Relaxed point defects in NiTiTeO6 (P42nm)

Each is one defect in a periodic cell, named by the atoms that it adds and removes. Nearby atoms may have rearranged, and its site needn't be the most stable one. Unless it was free, the lattice is the bulk crystal's, which may come from another functional.

One O vacancy (Ni12O71Te12Ti12), relaxed in r2SCAN+U:
107
Lattice="4.6351 0 9.0044 4.6351 -9.2702 0 13.9053 -9.2702 -9.0044" pbc="T T T"
Te 16.239 -16.201 -7.471
O 17.667 -17.552 -7.379
O 14.881 -10.13 -7.381
O 17.132 -15.282 -6.062
O 15.276 -12.468 -6.088
O 12.442 -10.733 -6.085
O 10.703 -7.886 -6.079
Ti 13.899 -13.904 -6.043
Ti 13.708 -9.458 -6.043
Ni 16.228 -16.208 -4.483
O 14.774 -14.763 -4.476
O 13.035 -13.032 -4.472
O 17.677 -13.036 -4.456
Ni 11.556 -11.618 -4.469
Ni 16.227 -11.594 -4.49
O 10.144 -10.138 -4.469
O 14.796 -10.096 -4.513
O 13.076 -8.378 -4.509
O 19.924 -17.141 -2.951
Te 13.883 -13.924 -2.985
Te 18.551 -13.911 -2.999
Te 9.281 -9.259 -2.987
Te 13.932 -9.245 -2.998
O 17.178 -15.269 -2.921
O 10.649 -12.516 -2.909
O 15.256 -12.543 -2.921
O 12.57 -10.625 -2.944
O 17.165 -10.637 -2.943
O 10.664 -7.907 -2.934
O 7.901 -6.006 -2.931
O 19.461 -14.824 -1.572
O 12.975 -13.006 -1.568
O 17.632 -12.987 -1.583
Ti 16.237 -11.595 -1.584
O 10.211 -10.178 -1.586
O 14.848 -10.165 -1.594
O 8.38 -8.342 -1.577
O 13.017 -8.339 -1.586
O 10.169 -5.574 -1.572
O 5.567 -5.521 -1.558
O 3.723 -3.694 -1.568
Ti 20.867 -16.221 -1.523
Ti 11.62 -11.566 -1.54
Ti 6.927 -6.974 -1.489
Ti 11.587 -6.945 -1.547
O 6.025 -7.878 -0.107
O 17.099 -15.349 0.031
Ni 18.543 -13.895 0.02
O 15.3 -12.507 -0.02
O 19.964 -12.411 0.045
O 17.054 -10.758 0.05
O 7.809 -10.696 0.029
O 12.486 -10.719 0.031
Ni 9.301 -9.279 0.011
Ni 13.925 -9.264 0.016
Ni 18.514 -9.289 -0.002
O 10.751 -7.828 0.026
O 3.197 -6.079 0.042
Ni 9.212 -4.701 0.034
Ni 4.632 -4.598 0.022
O 6.099 -3.164 0.024
O 15.393 -7.829 0.055
O 7.745 -6.164 0.133
Te 16.132 -11.678 1.468
Te 11.61 -11.594 1.514
Te 11.597 -6.947 1.514
Te 2.32 -2.29 1.518
O 19.495 -14.848 1.583
O 12.953 -12.967 1.583
O 17.565 -12.962 1.573
O 10.256 -10.229 1.561
O 14.855 -10.239 1.573
O 8.402 -8.361 1.581
O 12.979 -8.309 1.578
Te 6.83 -7.08 1.581
O 10.219 -5.601 1.582
O 5.543 -5.507 1.589
O 3.665 -3.659 1.568
O 15.285 -12.524 2.932
O 12.521 -10.668 2.929
Ti 9.302 -9.264 2.919
O 10.711 -7.875 2.936
O 12.515 -6.029 2.926
Ti 4.653 -4.6 2.927
O 6.042 -3.205 2.94
O 3.246 -1.405 2.934
Ti 13.899 -9.273 2.956
O 7.885 -6.024 2.985
Ti 9.213 -4.709 2.981
Ni 11.597 -11.577 4.534
O 10.143 -10.136 4.539
O 8.384 -8.389 4.51
O 13.055 -8.398 4.527
Ni 11.598 -6.946 4.533
O 5.52 -5.519 4.519
Ni 7.037 -6.871 4.589
O 10.148 -5.493 4.558
O 8.411 -3.757 4.559
Te 9.271 -9.259 5.993
Te 9.294 -4.61 6.035
O 12.539 -10.619 6.092
O 10.627 -7.896 6.073
O 7.929 -5.986 6.128
O 6.017 -3.282 6.084
O 8.319 -8.377 7.412
O 5.517 -0.938 7.41
Ti 6.946 -2.301 7.455
